Relaxed structures from a DFT study of the reaction N-AlMeCl* + H → N-AlCl(CH2)* + H2 (hydrogen abstraction by a radical; following N-H* + AlMe2Cl → N-AlMeCl* + CH4; the grafted Al is bonded to one N and one NH2 of the surface) on AlN(10-10), with one NH2 on each top Al and one H on each top N

They can include metastable forms, forms that only their symmetry keeps from distorting, and reference structures, such as a clean host or a free molecule. Many lattices were held, and may come from another functional. Learned potentials proposed many of the starting structures, and made any amorphous part.

A slab (49 Al, 1 C, 1 Cl, 38 H and 60 N atoms), relaxed in r2SCAN+rVV10 with the first 72 atoms held:
149
Lattice="10.556 0 0 -4.6852 8.7729 0 0 0 27.5" pbc="T T F"
H 1.182 0.505 6
H 3.919 1.971 6
H 6.657 3.428 6
H -1.161 4.895 6
H 1.577 6.352 6
H 4.315 7.818 6
H 2.739 0.37 6.476
H 5.476 1.83 6.475
H 8.215 3.294 6.476
H 0.396 4.754 6.476
H 3.135 6.218 6.476
H 5.872 7.679 6.476
N 1.778 0.233 6.77
N 4.515 1.695 6.77
N 7.253 3.156 6.771
N -0.566 4.62 6.77
N 2.173 6.081 6.771
N 4.91 7.544 6.77
H 8.093 1.277 7.665
H 0.274 2.738 7.665
H 3.012 4.201 7.665
H 5.75 5.662 7.665
H -2.068 7.125 7.665
H 0.67 8.586 7.665
Al 1.391 0.721 8.49
Al 4.128 2.183 8.49
Al 6.866 3.645 8.49
Al -0.952 5.107 8.49
Al 1.786 6.569 8.49
Al 4.524 8.031 8.49
N 8.298 0.921 8.607
N 0.48 2.384 8.607
N 3.218 3.846 8.607
N 5.956 5.308 8.607
N -1.863 6.77 8.607
N 0.875 8.232 8.607
N 3.023 0.95 9.423
N 5.761 2.412 9.423
N -2.057 3.875 9.423
N 0.681 5.337 9.423
N 3.418 6.799 9.423
N -4.4 8.261 9.423
Al 6.633 0.752 9.457
Al 9.371 2.214 9.457
Al 1.553 3.676 9.457
Al 4.29 5.138 9.457
Al 7.028 6.6 9.457
Al -0.79 8.062 9.457
Al 0.003 0.001 11.213
N 6.924 0.212 11.232
Al 2.741 1.463 11.213
N -0.894 1.674 11.232
Al 5.479 2.925 11.213
N 1.843 3.136 11.232
Al -2.339 4.387 11.213
N 4.581 4.598 11.232
Al 0.398 5.849 11.213
N -3.237 6.06 11.232
Al 3.136 7.311 11.213
N -0.499 7.522 11.232
Al 5.278 0.001 12.131
N 1.648 0.213 12.116
Al 8.016 1.463 12.131
N 4.386 1.676 12.116
Al 0.198 2.925 12.131
N 7.124 3.138 12.116
Al 2.936 4.387 12.131
N -0.694 4.6 12.116
Al 5.673 5.849 12.131
N 2.043 6.062 12.116
Al -2.145 7.311 12.131
N 4.781 7.524 12.116
Al 1.373 0.735 13.904
N 8.296 0.943 13.918
Al 4.11 2.193 13.908
N 0.478 2.407 13.915
Al 6.842 3.655 13.907
N 3.216 3.866 13.919
Al -0.971 5.117 13.907
N 5.951 5.33 13.916
Al 1.766 6.58 13.902
N -1.866 6.79 13.918
Al 4.504 8.04 13.905
N 0.872 8.254 13.917
Al 6.649 0.736 14.811
N 3.017 0.943 14.807
Al -1.168 2.197 14.815
N 5.754 2.408 14.813
Al 1.57 3.651 14.817
N 8.488 3.867 14.802
Al 4.31 5.113 14.819
N 0.68 5.329 14.806
Al 7.042 6.577 14.818
N 3.409 6.786 14.803
Al -0.777 8.042 14.811
N -4.401 8.254 14.795
Al -0.003 0.033 16.563
N 6.927 0.211 16.597
Al 2.761 1.492 16.595
N -0.877 1.687 16.599
Al 5.444 2.923 16.607
N 1.845 3.133 16.605
Al 8.19 4.404 16.578
N 4.593 4.601 16.608
Al 0.39 5.864 16.582
N 7.308 6.057 16.607
Al 3.123 7.327 16.577
N -0.494 7.52 16.601
N 1.667 0.192 17.419
N 7.133 3.105 17.433
N -0.7 4.589 17.408
N 4.788 7.53 17.394
Al 5.267 0.028 17.455
Al 8.049 1.43 17.527
N 4.378 1.679 17.492
Al 0.208 2.936 17.536
Al 2.973 4.327 17.524
Al 5.663 5.861 17.539
N 2.067 6.018 17.457
Al -2.131 7.275 17.529
H -0.867 4.98 18.35
H 4.549 7.885 18.334
H 1.503 0.469 18.391
H 6.984 3.352 18.419
H 1.899 6.346 18.413
N 8.408 0.849 19.225
N -1.854 6.683 19.237
N 0.448 2.718 19.321
N 3.343 3.691 19.252
N 5.713 5.609 19.33
N 0.656 8.649 19.299
Al 4.221 1.826 19.431
H 9.346 1.118 19.515
H -2.645 6.126 19.559
H 3.958 4.376 19.701
H 0.167 7.875 19.736
H 1.566 8.711 19.746
H 1.045 2.081 19.828
H 2.473 3.655 19.785
H 5.988 4.802 19.877
H 5.649 6.408 19.949
H 7.802 1.173 19.973
H -0.248 3.071 19.966
H -1.67 7.336 19.989
H 2.075 0.428 20.38
Cl 5.936 2.619 20.63
C 2.916 1.045 20.721
H 3.489 0.401 21.4
H 2.488 1.831 21.358

A slab (49 Al, 1 C, 1 Cl, 38 H and 60 N atoms), relaxed in r2SCAN+rVV10 with the first 72 atoms held:
149
Lattice="10.556 0 0 -4.6852 8.7729 0 0 0 27.5" pbc="T T F"
H 1.182 0.505 6
H 3.919 1.971 6
H 6.657 3.428 6
H -1.161 4.895 6
H 1.577 6.352 6
H 4.315 7.818 6
H 2.739 0.37 6.476
H 5.476 1.83 6.475
H 8.215 3.294 6.476
H 0.396 4.754 6.476
H 3.135 6.218 6.476
H 5.872 7.679 6.476
N 1.778 0.233 6.77
N 4.515 1.695 6.77
N 7.253 3.156 6.771
N -0.566 4.62 6.77
N 2.173 6.081 6.771
N 4.91 7.544 6.77
H 8.093 1.277 7.665
H 0.274 2.738 7.665
H 3.012 4.201 7.665
H 5.75 5.662 7.665
H -2.068 7.125 7.665
H 0.67 8.586 7.665
Al 1.391 0.721 8.49
Al 4.128 2.183 8.49
Al 6.866 3.645 8.49
Al -0.952 5.107 8.49
Al 1.786 6.569 8.49
Al 4.524 8.031 8.49
N 8.298 0.921 8.607
N 0.48 2.384 8.607
N 3.218 3.846 8.607
N 5.956 5.308 8.607
N -1.863 6.77 8.607
N 0.875 8.232 8.607
N 3.023 0.95 9.423
N 5.761 2.412 9.423
N -2.057 3.875 9.423
N 0.681 5.337 9.423
N 3.418 6.799 9.423
N -4.4 8.261 9.423
Al 6.633 0.752 9.457
Al 9.371 2.214 9.457
Al 1.553 3.676 9.457
Al 4.29 5.138 9.457
Al 7.028 6.6 9.457
Al -0.79 8.062 9.457
Al 0.003 0.001 11.213
N 6.924 0.212 11.232
Al 2.741 1.463 11.213
N -0.894 1.674 11.232
Al 5.479 2.925 11.213
N 1.843 3.136 11.232
Al -2.339 4.387 11.213
N 4.581 4.598 11.232
Al 0.398 5.849 11.213
N -3.237 6.06 11.232
Al 3.136 7.311 11.213
N -0.499 7.522 11.232
Al 5.278 0.001 12.131
N 1.648 0.213 12.116
Al 8.016 1.463 12.131
N 4.386 1.676 12.116
Al 0.198 2.925 12.131
N 7.124 3.138 12.116
Al 2.936 4.387 12.131
N -0.694 4.6 12.116
Al 5.673 5.849 12.131
N 2.043 6.062 12.116
Al -2.145 7.311 12.131
N 4.781 7.524 12.116
Al 1.372 0.731 13.906
N 8.292 0.944 13.916
Al 4.109 2.194 13.903
N 0.474 2.404 13.918
Al 6.847 3.655 13.907
N 3.213 3.868 13.917
Al -0.97 5.122 13.907
N 5.953 5.329 13.918
Al 1.765 6.579 13.909
N -1.867 6.793 13.916
Al 4.5 8.043 13.904
N 0.871 8.252 13.919
Al 6.649 0.728 14.817
N 3.023 0.943 14.804
Al 9.38 2.194 14.816
N 5.751 2.401 14.806
Al 1.563 3.658 14.811
N -2.061 3.872 14.802
Al 4.306 5.121 14.811
N 0.672 5.332 14.812
Al -3.51 6.581 14.818
N 3.412 6.793 14.807
Al -0.774 8.036 14.819
N 6.146 8.251 14.796
Al 10.532 0.023 16.565
N 6.928 0.213 16.605
Al 2.732 1.482 16.577
N 9.643 1.67 16.601
Al 5.468 2.94 16.582
N 1.845 3.136 16.598
Al -2.343 4.419 16.578
N 4.583 4.596 16.601
Al 0.416 5.876 16.608
N -3.226 6.072 16.607
Al 3.097 7.312 16.594
N -0.505 7.517 16.608
N 1.637 0.212 17.395
N 7.132 3.138 17.408
N -0.675 4.576 17.433
N 4.786 7.498 17.421
Al 8.001 1.465 17.537
N 4.407 1.632 17.457
Al 0.207 2.883 17.527
Al 2.92 4.413 17.455
Al 5.697 5.821 17.529
N 2.043 6.071 17.491
Al -2.147 7.33 17.539
Al 0.623 8.712 17.524
H 1.473 0.609 18.335
H 6.9 3.5 18.347
H 4.229 1.955 18.413
H -0.797 4.837 18.419
H 4.645 7.781 18.394
N 0.489 2.263 19.226
N 6.043 5.261 19.235
N 8.038 1.16 19.324
N 3.008 4.265 19.297
N -1.964 7.148 19.33
N 0.956 8.056 19.252
Al 2.012 6.288 19.429
H -0.267 1.648 19.52
H 6.943 5.62 19.554
H 2.45 3.546 19.747
H 3.923 4.241 19.735
H 0.052 7.934 19.716
H 8.294 0.332 19.843
H 1.485 8.761 19.768
H -1.443 6.476 19.878
H 8.092 1.95 19.956
H 0.565 2.949 19.971
H 5.4 5.456 19.992
H -2.58 7.66 19.951
H 4.374 7.288 20.363
Cl 0.404 5.307 20.633
C 3.395 6.934 20.71
H 2.984 7.728 21.348
H 3.616 6.101 21.39

A slab (49 Al, 1 C, 1 Cl, 38 H and 60 N atoms), relaxed in r2SCAN+rVV10 with the first 72 atoms held:
149
Lattice="10.556 0 0 -4.6852 8.7729 0 0 0 27.5" pbc="T T F"
H 1.182 0.505 6
H 3.919 1.971 6
H 6.657 3.428 6
H -1.161 4.895 6
H 1.577 6.352 6
H 4.315 7.818 6
H 2.739 0.37 6.476
H 5.476 1.83 6.475
H 8.215 3.294 6.476
H 0.396 4.754 6.476
H 3.135 6.218 6.476
H 5.872 7.679 6.476
N 1.778 0.233 6.77
N 4.515 1.695 6.77
N 7.253 3.156 6.771
N -0.566 4.62 6.77
N 2.173 6.081 6.771
N 4.91 7.544 6.77
H 8.093 1.277 7.665
H 0.274 2.738 7.665
H 3.012 4.201 7.665
H 5.75 5.662 7.665
H -2.068 7.125 7.665
H 0.67 8.586 7.665
Al 1.391 0.721 8.49
Al 4.128 2.183 8.49
Al 6.866 3.645 8.49
Al -0.952 5.107 8.49
Al 1.786 6.569 8.49
Al 4.524 8.031 8.49
N 8.298 0.921 8.607
N 0.48 2.384 8.607
N 3.218 3.846 8.607
N 5.956 5.308 8.607
N -1.863 6.77 8.607
N 0.875 8.232 8.607
N 3.023 0.95 9.423
N 5.761 2.412 9.423
N -2.057 3.875 9.423
N 0.681 5.337 9.423
N 3.418 6.799 9.423
N -4.4 8.261 9.423
Al 6.633 0.752 9.457
Al 9.371 2.214 9.457
Al 1.553 3.676 9.457
Al 4.29 5.138 9.457
Al 7.028 6.6 9.457
Al -0.79 8.062 9.457
Al 0.003 0.001 11.213
N 6.924 0.212 11.232
Al 2.741 1.463 11.213
N -0.894 1.674 11.232
Al 5.479 2.925 11.213
N 1.843 3.136 11.232
Al -2.339 4.387 11.213
N 4.581 4.598 11.232
Al 0.398 5.849 11.213
N -3.237 6.06 11.232
Al 3.136 7.311 11.213
N -0.499 7.522 11.232
Al 5.278 0.001 12.131
N 1.648 0.213 12.116
Al 8.016 1.463 12.131
N 4.386 1.676 12.116
Al 0.198 2.925 12.131
N 7.124 3.138 12.116
Al 2.936 4.387 12.131
N -0.694 4.6 12.116
Al 5.673 5.849 12.131
N 2.043 6.062 12.116
Al -2.145 7.311 12.131
N 4.781 7.524 12.116
Al 1.369 0.733 13.903
N 8.293 0.942 13.915
Al 4.108 2.194 13.9
N 0.475 2.408 13.921
Al 6.848 3.659 13.904
N 3.213 3.869 13.919
Al -0.966 5.122 13.91
N 5.951 5.331 13.92
Al 1.764 6.579 13.91
N -1.865 6.791 13.916
Al 4.498 8.04 13.905
N 0.871 8.252 13.919
Al 6.652 0.729 14.813
N 3.019 0.942 14.793
Al 9.381 2.195 14.815
N 5.756 2.404 14.794
Al 1.566 3.662 14.82
N -2.06 3.873 14.8
Al 4.303 5.121 14.817
N 0.677 5.336 14.824
Al -3.51 6.582 14.816
N 3.406 6.792 14.816
Al -0.775 8.035 14.816
N 6.144 8.251 14.792
Al 10.537 0.026 16.561
N 6.929 0.202 16.605
Al 2.723 1.495 16.563
N 9.637 1.669 16.601
Al 5.458 2.954 16.563
N 1.84 3.154 16.609
Al -2.345 4.42 16.574
N 4.58 4.612 16.605
Al 0.425 5.864 16.624
N -3.22 6.075 16.606
Al 3.103 7.299 16.606
N -0.493 7.509 16.607
N 1.646 0.209 17.379
N 4.4 1.646 17.402
N 7.124 3.139 17.395
N -0.681 4.569 17.437
N 4.791 7.504 17.422
Al 7.995 1.469 17.528
Al 0.207 2.878 17.53
Al 2.946 4.382 17.54
Al 5.703 5.826 17.527
Al -2.141 7.335 17.533
Al 0.595 8.764 17.477
N 2.049 6.063 17.569
H 1.439 0.63 18.307
H 4.159 2.044 18.327
H 6.893 3.508 18.332
H -0.805 4.824 18.423
H 4.663 7.79 18.395
N 0.464 2.172 19.194
N 3.362 3.771 19.204
N 6.089 5.287 19.233
N 7.996 1.182 19.328
N -1.918 7.17 19.331
N 0.873 8.213 19.257
Al 1.885 6.578 19.396
H -0.385 1.766 19.579
H 4.279 3.951 19.593
H 6.976 5.668 19.558
H 6.074 0.183 19.738
H -0.061 8.093 19.671
H 8.324 0.388 19.859
H 8.001 1.987 19.944
H 0.881 2.722 19.932
H -1.439 6.46 19.87
H -2.568 7.65 19.943
H 2.713 3.625 19.963
H 5.427 5.439 19.983
H 4.356 7.277 20.292
Cl 0.534 5.272 20.537
C 3.386 6.904 20.635
H 3.594 5.969 21.168
H 3.03 7.607 21.401

A slab (49 Al, 1 C, 1 Cl, 38 H and 60 N atoms), relaxed in r2SCAN+rVV10 with the first 72 atoms held:
149
Lattice="10.556 0 0 -4.6852 8.7729 0 0 0 27.5" pbc="T T F"
H 1.182 0.505 6
H 3.92 1.971 6
H 6.657 3.428 6
H -1.161 4.895 6
H 1.577 6.352 6
H 4.315 7.818 6
H 2.739 0.37 6.476
H 5.476 1.83 6.475
H 8.215 3.294 6.476
H 0.396 4.754 6.476
H 3.135 6.218 6.476
H 5.872 7.679 6.476
N 1.778 0.233 6.77
N 4.515 1.695 6.77
N 7.253 3.156 6.77
N -0.566 4.62 6.77
N 2.173 6.081 6.771
N 4.91 7.544 6.77
H 8.093 1.277 7.665
H 0.274 2.738 7.665
H 3.012 4.201 7.665
H 5.75 5.662 7.665
H -2.068 7.125 7.665
H 0.67 8.586 7.665
Al 1.391 0.721 8.49
Al 4.128 2.183 8.49
Al 6.866 3.645 8.49
Al -0.952 5.107 8.49
Al 1.786 6.569 8.49
Al 4.524 8.031 8.49
N 8.298 0.921 8.608
N 0.48 2.384 8.607
N 3.218 3.846 8.607
N 5.956 5.308 8.607
N -1.863 6.77 8.607
N 0.875 8.232 8.607
N 3.023 0.95 9.423
N 5.761 2.412 9.423
N -2.057 3.875 9.423
N 0.681 5.337 9.423
N 3.418 6.799 9.423
N -4.4 8.261 9.423
Al 6.633 0.752 9.457
Al 9.371 2.214 9.457
Al 1.553 3.676 9.457
Al 4.29 5.138 9.457
Al 7.028 6.6 9.457
Al -0.79 8.062 9.457
Al 0.003 0.001 11.213
N 6.924 0.212 11.232
Al 2.741 1.463 11.213
N -0.894 1.674 11.232
Al 5.479 2.925 11.213
N 1.844 3.136 11.232
Al -2.339 4.387 11.213
N 4.581 4.598 11.232
Al 0.398 5.849 11.213
N -3.237 6.06 11.232
Al 3.136 7.311 11.213
N -0.499 7.522 11.232
Al 5.278 0.001 12.131
N 1.648 0.214 12.116
Al 8.016 1.463 12.131
N 4.386 1.676 12.116
Al 0.198 2.925 12.131
N 7.124 3.138 12.116
Al 2.936 4.387 12.131
N -0.694 4.6 12.116
Al 5.673 5.849 12.131
N 2.043 6.062 12.116
Al -2.145 7.311 12.131
N 4.781 7.524 12.116
Al 1.369 0.732 13.903
N 8.293 0.943 13.915
Al 4.108 2.194 13.9
N 0.476 2.408 13.921
Al 6.848 3.659 13.904
N 3.213 3.869 13.919
Al -0.965 5.122 13.91
N 5.95 5.33 13.92
Al 1.764 6.579 13.91
N -1.865 6.791 13.916
Al 4.497 8.04 13.906
N 0.872 8.252 13.919
Al 6.652 0.729 14.814
N 3.02 0.942 14.792
Al 9.381 2.196 14.815
N 5.756 2.403 14.795
Al 1.567 3.662 14.821
N -2.059 3.873 14.8
Al 4.302 5.121 14.818
N 0.677 5.336 14.825
Al -3.51 6.582 14.817
N 3.406 6.792 14.817
Al -0.774 8.035 14.817
N 6.143 8.25 14.791
Al 10.538 0.026 16.56
N 6.93 0.204 16.606
Al 2.723 1.494 16.562
N 9.638 1.67 16.6
Al 5.458 2.954 16.563
N 1.842 3.154 16.61
Al -2.344 4.419 16.573
N 4.579 4.611 16.606
Al 0.425 5.862 16.626
N -3.219 6.074 16.606
Al 3.103 7.299 16.607
N -0.491 7.508 16.607
N 1.649 0.205 17.372
N 4.398 1.648 17.404
N 7.122 3.139 17.393
N -0.681 4.566 17.44
N 4.792 7.504 17.422
Al 7.997 1.473 17.528
Al 0.21 2.875 17.53
Al 2.946 4.384 17.543
Al 5.704 5.825 17.527
Al -2.14 7.335 17.533
Al 0.595 8.765 17.476
N 2.049 6.065 17.571
H 1.422 0.626 18.297
H 4.154 2.033 18.333
H 6.893 3.514 18.329
H -0.803 4.822 18.425
H 4.665 7.787 18.397
N 0.493 2.154 19.183
N 3.362 3.773 19.213
N 6.095 5.284 19.232
N 8 1.206 19.333
N -1.916 7.173 19.331
N 0.883 8.228 19.259
Al 1.887 6.592 19.396
H 4.301 3.932 19.561
H 6.979 5.673 19.557
H 6.107 0.196 19.722
H -0.352 1.871 19.669
H -0.043 8.121 19.691
H 8.396 0.45 19.874
H 7.957 2.023 19.933
H 1.09 2.615 19.855
H -1.432 6.468 19.872
H -2.562 7.659 19.942
H 2.732 3.781 20.004
H 5.431 5.432 19.981
H 4.354 7.302 20.287
Cl 0.545 5.273 20.53
C 3.392 6.911 20.632
H 3.618 5.976 21.157
H 3.029 7.604 21.403

A slab (49 Al, 1 C, 1 Cl, 38 H and 60 N atoms), relaxed in r2SCAN+rVV10 with the first 72 atoms held:
149
Lattice="10.556 0 0 -4.6852 8.7729 0 0 0 30" pbc="T T F"
H 1.182 0.505 6
H 3.92 1.971 6
H 6.657 3.428 6
H -1.161 4.895 6
H 1.577 6.352 6
H 4.315 7.818 6
H 2.739 0.37 6.476
H 5.476 1.83 6.475
H 8.215 3.294 6.476
H 0.396 4.754 6.476
H 3.135 6.218 6.476
H 5.872 7.679 6.476
N 1.778 0.233 6.77
N 4.515 1.695 6.77
N 7.253 3.156 6.77
N -0.566 4.62 6.77
N 2.173 6.081 6.771
N 4.91 7.544 6.77
H 8.093 1.277 7.665
H 0.274 2.738 7.665
H 3.012 4.201 7.665
H 5.75 5.662 7.665
H -2.068 7.125 7.665
H 0.67 8.586 7.665
Al 1.391 0.721 8.49
Al 4.128 2.183 8.49
Al 6.866 3.645 8.49
Al -0.952 5.107 8.49
Al 1.786 6.569 8.49
Al 4.524 8.031 8.49
N 8.298 0.921 8.608
N 0.48 2.384 8.607
N 3.218 3.846 8.607
N 5.956 5.308 8.607
N -1.863 6.77 8.607
N 0.875 8.232 8.607
N 3.023 0.95 9.423
N 5.761 2.412 9.423
N -2.057 3.875 9.423
N 0.681 5.337 9.423
N 3.418 6.799 9.423
N -4.4 8.261 9.423
Al 6.633 0.752 9.457
Al 9.371 2.214 9.457
Al 1.553 3.676 9.457
Al 4.29 5.138 9.457
Al 7.028 6.6 9.457
Al -0.79 8.062 9.457
Al 0.003 0.001 11.213
N 6.924 0.212 11.232
Al 2.741 1.463 11.213
N -0.894 1.674 11.232
Al 5.479 2.925 11.213
N 1.844 3.136 11.232
Al -2.339 4.387 11.213
N 4.581 4.598 11.232
Al 0.398 5.849 11.213
N -3.237 6.06 11.232
Al 3.136 7.311 11.213
N -0.499 7.522 11.232
Al 5.278 0.001 12.131
N 1.648 0.214 12.116
Al 8.016 1.463 12.131
N 4.386 1.676 12.116
Al 0.198 2.925 12.131
N 7.124 3.138 12.116
Al 2.936 4.387 12.131
N -0.694 4.6 12.116
Al 5.673 5.849 12.131
N 2.043 6.062 12.116
Al -2.145 7.311 12.131
N 4.781 7.524 12.116
Al 1.369 0.732 13.903
N 8.293 0.942 13.914
Al 4.108 2.193 13.9
N 0.476 2.408 13.921
Al 6.848 3.659 13.904
N 3.213 3.868 13.919
Al -0.965 5.122 13.91
N 5.951 5.33 13.92
Al 1.764 6.579 13.91
N -1.865 6.791 13.916
Al 4.497 8.04 13.905
N 0.872 8.252 13.919
Al 6.653 0.728 14.813
N 3.02 0.941 14.791
Al 9.381 2.195 14.814
N 5.756 2.403 14.794
Al 1.567 3.662 14.821
N -2.059 3.872 14.799
Al 4.303 5.121 14.818
N 0.677 5.335 14.825
Al -3.51 6.582 14.816
N 3.406 6.792 14.817
Al -0.775 8.034 14.817
N 6.143 8.25 14.79
Al 10.538 0.026 16.559
N 6.931 0.203 16.606
Al 2.725 1.493 16.561
N 9.638 1.67 16.599
Al 5.458 2.953 16.562
N 1.843 3.153 16.609
Al -2.343 4.418 16.573
N 4.58 4.611 16.606
Al 0.426 5.862 16.626
N -3.219 6.073 16.605
Al 3.104 7.299 16.606
N -0.49 7.508 16.608
N 1.649 0.204 17.372
N 4.4 1.647 17.403
N 7.123 3.139 17.393
N -0.68 4.565 17.44
N 4.792 7.503 17.422
Al 7.998 1.472 17.529
Al 0.211 2.874 17.53
Al 2.947 4.384 17.542
Al 5.704 5.825 17.527
Al -2.139 7.334 17.533
Al 0.596 8.764 17.476
N 2.05 6.065 17.571
H 1.423 0.626 18.297
H 4.156 2.031 18.332
H 6.894 3.512 18.329
H -0.803 4.821 18.425
H 4.666 7.787 18.396
N 0.492 2.153 19.183
N 3.364 3.775 19.211
N 6.096 5.285 19.232
N 8 1.204 19.333
N -1.913 7.172 19.332
N 0.882 8.224 19.259
Al 1.89 6.589 19.397
H 4.303 3.934 19.559
H 6.982 5.669 19.554
H 6.099 0.193 19.726
H -0.354 1.861 19.661
H -0.046 8.113 19.687
H 8.383 0.442 19.874
H 7.959 2.018 19.935
H 1.078 2.619 19.86
H -1.431 6.463 19.87
H -2.564 7.65 19.943
H 2.735 3.772 20.002
H 5.434 5.438 19.983
H 4.355 7.308 20.293
Cl 0.551 5.268 20.531
C 3.393 6.913 20.636
H 3.621 5.979 21.162
H 3.026 7.605 21.407

A slab (49 Al, 1 C, 1 Cl, 39 H and 60 N atoms, net moment 1 μB), relaxed in r2SCAN+rVV10 with the first 72 atoms held:
150
Lattice="10.556 0 0 -4.6852 8.7729 0 0 0 30" pbc="T T F"
H 1.182 0.505 6
H 3.92 1.971 6
H 6.657 3.428 6
H -1.161 4.895 6
H 1.577 6.352 6
H 4.315 7.818 6
H 2.739 0.37 6.476
H 5.476 1.83 6.475
H 8.215 3.294 6.476
H 0.396 4.754 6.476
H 3.135 6.218 6.476
H 5.872 7.679 6.476
N 1.778 0.233 6.77
N 4.515 1.695 6.77
N 7.253 3.156 6.77
N -0.566 4.62 6.77
N 2.173 6.081 6.771
N 4.91 7.544 6.77
H 8.093 1.277 7.665
H 0.274 2.738 7.665
H 3.012 4.201 7.665
H 5.75 5.662 7.665
H -2.068 7.125 7.665
H 0.67 8.586 7.665
Al 1.391 0.721 8.49
Al 4.128 2.183 8.49
Al 6.866 3.645 8.49
Al -0.952 5.107 8.49
Al 1.786 6.569 8.49
Al 4.524 8.031 8.49
N 8.298 0.921 8.608
N 0.48 2.384 8.607
N 3.218 3.846 8.607
N 5.956 5.308 8.607
N -1.863 6.77 8.607
N 0.875 8.232 8.607
N 3.023 0.95 9.423
N 5.761 2.412 9.423
N -2.057 3.875 9.423
N 0.681 5.337 9.423
N 3.418 6.799 9.423
N -4.4 8.261 9.423
Al 6.633 0.752 9.457
Al 9.371 2.214 9.457
Al 1.553 3.676 9.457
Al 4.29 5.138 9.457
Al 7.028 6.6 9.457
Al -0.79 8.062 9.457
Al 0.003 0.001 11.213
N 6.924 0.212 11.232
Al 2.741 1.463 11.213
N -0.894 1.674 11.232
Al 5.479 2.925 11.213
N 1.844 3.136 11.232
Al -2.339 4.387 11.213
N 4.581 4.598 11.232
Al 0.398 5.849 11.213
N -3.237 6.06 11.232
Al 3.136 7.311 11.213
N -0.499 7.522 11.232
Al 5.278 0.001 12.131
N 1.648 0.214 12.116
Al 8.016 1.463 12.131
N 4.386 1.676 12.116
Al 0.198 2.925 12.131
N 7.124 3.138 12.116
Al 2.936 4.387 12.131
N -0.694 4.6 12.116
Al 5.673 5.849 12.131
N 2.043 6.062 12.116
Al -2.145 7.311 12.131
N 4.781 7.524 12.116
Al 1.37 0.733 13.902
N 8.293 0.942 13.917
Al 4.109 2.193 13.901
N 0.476 2.408 13.92
Al 6.848 3.658 13.904
N 3.214 3.868 13.919
Al -0.966 5.123 13.908
N 5.95 5.33 13.92
Al 1.764 6.579 13.91
N -1.866 6.791 13.915
Al 4.497 8.04 13.906
N 0.871 8.252 13.92
Al 6.651 0.727 14.815
N 3.019 0.941 14.793
Al 9.382 2.196 14.813
N 5.757 2.402 14.795
Al 1.566 3.663 14.818
N -2.058 3.873 14.799
Al 4.303 5.121 14.818
N 0.677 5.336 14.823
Al -3.511 6.582 14.815
N 3.406 6.792 14.817
Al -0.776 8.034 14.816
N 6.145 8.251 14.792
Al 10.537 0.023 16.56
N 6.929 0.199 16.612
Al 2.725 1.496 16.562
N 9.64 1.668 16.601
Al 5.46 2.954 16.565
N 1.839 3.153 16.605
Al -2.344 4.421 16.572
N 4.58 4.611 16.604
Al 0.426 5.863 16.623
N -3.222 6.074 16.604
Al 3.104 7.294 16.609
N -0.495 7.507 16.607
N 1.648 0.209 17.381
N 4.402 1.642 17.4
N 7.13 3.138 17.388
N -0.68 4.569 17.437
N 4.792 7.502 17.42
Al 7.993 1.47 17.515
Al 0.208 2.878 17.526
Al 2.948 4.379 17.539
Al 5.701 5.824 17.529
Al -2.145 7.329 17.529
Al 0.596 8.76 17.48
N 2.049 6.059 17.568
H 1.467 0.627 18.313
H 4.179 2.035 18.33
H 6.897 3.489 18.333
H -0.804 4.822 18.423
H 4.661 7.792 18.392
N 0.471 2.191 19.198
N 3.343 3.801 19.211
N 6.076 5.288 19.231
N 8.033 1.182 19.328
N -1.927 7.156 19.33
N 0.821 8.161 19.252
Al 1.882 6.554 19.404
H -0.273 1.587 19.532
H 4.266 3.872 19.617
H 6.945 5.673 19.591
H -0.147 7.956 19.564
H 5.864 0.147 19.836
H 8.076 0.319 19.852
H 8.342 1.932 19.935
H 2.695 3.472 19.911
H -1.496 6.412 19.866
H -2.567 7.652 19.94
H 6.247 1.968 20.018
H 0.728 2.792 19.971
H 5.392 5.375 19.971
H 4.339 7.295 20.314
Cl 0.522 5.249 20.54
C 3.367 6.922 20.653
H 3.573 5.986 21.185
H 3.005 7.623 21.419
